Relaxed structures: P-3m1 HfS2(0001) on Pnnm InS(101)

6 cells of HfS2(0001) on 1 of InS(101), with [1-100] along [10-1]; the film is strained by −1.7% and −4.9% in the plane and +3.5% along its normal. The learned potential PET-MAD placed the film on the substrate, for up to three pairs of terminations. DFT then relaxed up to 6 Å on each side of the interface, with the rest of the substrate held and the rest of the film rigid, and the same atoms of each slab alone.

The interface (24 Hf, 32 In and 80 S atoms), relaxed in r2SCAN+rVV10:
136
Lattice="5.9813 0 0 0 10.6999 0 0 0 60.48" pbc="T T F"
S 0.596 3.794 7.933
S 3.587 1.556 7.976
S 0.738 7.026 8.045
S 3.728 9.033 8.048
In 3.274 6.56 8.183
In 0.283 9.495 8.176
In 1.133 1.46 8.345
In 4.133 3.897 8.341
In 0.435 6.563 10.574
In 3.429 9.486 10.581
S 0.762 1.569 10.941
S 3.756 3.79 10.941
S 3.869 7.008 10.949
S 0.878 9.044 10.947
In 4.206 1.359 11.232
In 1.222 3.999 11.243
In 3.679 6.625 13.507
In 0.689 9.425 13.507
S 4.036 1.636 13.821
S 1.046 3.714 13.821
S 1.173 6.986 13.933
S 4.163 9.064 13.933
In 1.529 1.275 14.247
In 4.52 4.075 14.247
In 1.065 6.625 16.474
In 4.056 9.425 16.474
S 1.422 1.636 16.788
S 4.413 3.714 16.788
S 4.54 6.986 16.9
S 1.549 9.064 16.9
In 4.896 1.275 17.214
In 1.906 4.075 17.214
In 4.432 6.625 19.441
In 1.442 9.425 19.441
S 4.789 1.636 19.755
S 1.798 3.714 19.755
S 1.925 6.986 19.867
S 4.916 9.064 19.867
In 2.282 1.275 20.181
In 5.273 4.075 20.181
In 1.818 6.625 22.407
In 4.809 9.425 22.407
S 2.175 1.636 22.722
S 5.165 3.714 22.722
S 5.292 6.986 22.834
S 2.301 9.064 22.834
In 5.649 1.275 23.148
In 2.658 4.075 23.148
In 5.125 6.699 25.436
In 2.135 9.343 25.436
S 2.571 6.89 25.65
S 5.455 1.64 25.693
S 2.464 3.703 25.693
S 5.563 9.152 25.651
In 2.899 1.235 26.006
In 5.89 4.107 26.006
In 2.19 6.748 28.226
In 5.18 9.29 28.226
In 0.082 1.226 28.538
In 3.071 4.111 28.536
S 5.694 6.909 28.502
S 2.702 9.129 28.503
S 2.615 1.646 28.551
S 5.604 3.69 28.551
S 5.76 1.756 31.574
S 2.769 3.563 31.574
S 5.764 5.335 31.593
S 2.761 7.111 31.572
S 5.752 8.908 31.572
S 2.773 10.684 31.593
Hf 1.799 1.752 33.078
Hf 4.79 3.567 33.078
Hf 1.776 5.346 33.092
Hf 4.773 7.115 33.062
Hf 1.782 8.904 33.062
Hf 4.767 10.672 33.091
S 3.809 1.781 34.561
S 0.818 3.538 34.561
S 3.8 5.333 34.565
S 0.803 7.13 34.562
S 3.794 8.889 34.562
S 0.809 10.686 34.565
S 5.829 1.767 37.538
S 2.838 3.55 37.538
S 5.829 5.334 37.538
S 2.838 7.117 37.538
S 5.829 8.9 37.538
S 2.838 10.684 37.538
Hf 1.853 1.768 39.033
Hf 4.844 3.551 39.033
Hf 1.853 5.334 39.033
Hf 4.844 7.117 39.033
Hf 1.853 8.901 39.033
Hf 4.844 10.684 39.033
S 3.866 1.768 40.528
S 0.875 3.551 40.528
S 3.866 5.335 40.528
S 0.875 7.118 40.528
S 3.866 8.901 40.528
S 0.875 10.684 40.528
S 5.829 1.767 43.629
S 2.838 3.55 43.629
S 5.829 5.334 43.629
S 2.838 7.117 43.629
S 5.829 8.9 43.629
S 2.838 10.684 43.629
Hf 1.853 1.768 45.124
Hf 4.844 3.551 45.124
Hf 1.853 5.334 45.124
Hf 4.844 7.117 45.124
Hf 1.853 8.901 45.124
Hf 4.844 10.684 45.124
S 3.866 1.768 46.619
S 0.875 3.551 46.619
S 3.866 5.335 46.619
S 0.875 7.118 46.619
S 3.866 8.901 46.619
S 0.875 10.684 46.619
S 5.891 1.766 49.629
S 2.9 3.549 49.629
S 5.891 5.332 49.629
S 2.9 7.116 49.629
S 5.891 8.899 49.629
S 2.9 10.682 49.629
Hf 1.918 1.76 51.117
Hf 4.909 3.543 51.117
Hf 1.918 5.326 51.117
Hf 4.909 7.11 51.117
Hf 1.918 8.893 51.117
Hf 4.909 10.676 51.117
S 3.931 1.764 52.611
S 0.941 3.548 52.611
S 3.931 5.331 52.611
S 0.941 7.114 52.611
S 3.931 8.898 52.611
S 0.941 10.681 52.611

The strained slab of P-3m1 HfS2(0001) alone (24 Hf and 48 S atoms), relaxed in r2SCAN+rVV10:
72
Lattice="5.9813 0 0 0 10.6999 0 0 0 34.56" pbc="T T F"
S 5.752 1.751 6.742
S 2.761 3.534 6.742
S 5.752 5.317 6.742
S 2.761 7.101 6.742
S 5.752 8.884 6.742
S 2.761 10.667 6.742
Hf 1.784 1.748 8.235
Hf 4.775 3.532 8.235
Hf 1.784 5.315 8.235
Hf 4.775 7.098 8.235
Hf 1.784 8.882 8.235
Hf 4.775 10.665 8.235
S 3.792 1.752 9.723
S 0.801 3.535 9.723
S 3.792 5.319 9.723
S 0.801 7.102 9.723
S 3.792 8.885 9.723
S 0.801 10.669 9.723
S 5.828 1.756 12.745
S 2.837 3.539 12.745
S 5.828 5.322 12.745
S 2.837 7.106 12.745
S 5.828 8.889 12.745
S 2.837 10.672 12.745
Hf 1.852 1.756 14.24
Hf 4.842 3.539 14.24
Hf 1.852 5.323 14.24
Hf 4.842 7.106 14.24
Hf 1.852 8.889 14.24
Hf 4.842 10.673 14.24
S 3.864 1.756 15.735
S 0.874 3.54 15.735
S 3.864 5.323 15.735
S 0.874 7.106 15.735
S 3.864 8.89 15.735
S 0.874 10.673 15.735
S 5.828 1.756 18.836
S 2.837 3.539 18.836
S 5.828 5.322 18.836
S 2.837 7.106 18.836
S 5.828 8.889 18.836
S 2.837 10.672 18.836
Hf 1.852 1.756 20.331
Hf 4.842 3.539 20.331
Hf 1.852 5.323 20.331
Hf 4.842 7.106 20.331
Hf 1.852 8.889 20.331
Hf 4.842 10.673 20.331
S 3.864 1.756 21.826
S 0.874 3.54 21.826
S 3.864 5.323 21.826
S 0.874 7.106 21.826
S 3.864 8.89 21.826
S 0.874 10.673 21.826
S 5.889 1.754 24.836
S 2.899 3.538 24.836
S 5.889 5.321 24.836
S 2.899 7.104 24.836
S 5.889 8.887 24.836
S 2.899 10.671 24.836
Hf 1.917 1.748 26.324
Hf 4.908 3.531 26.324
Hf 1.917 5.315 26.324
Hf 4.908 7.098 26.324
Hf 1.917 8.881 26.324
Hf 4.908 10.665 26.324
S 3.93 1.753 27.818
S 0.939 3.536 27.818
S 3.93 5.319 27.818
S 0.939 7.103 27.818
S 3.93 8.886 27.818
S 0.939 10.669 27.818
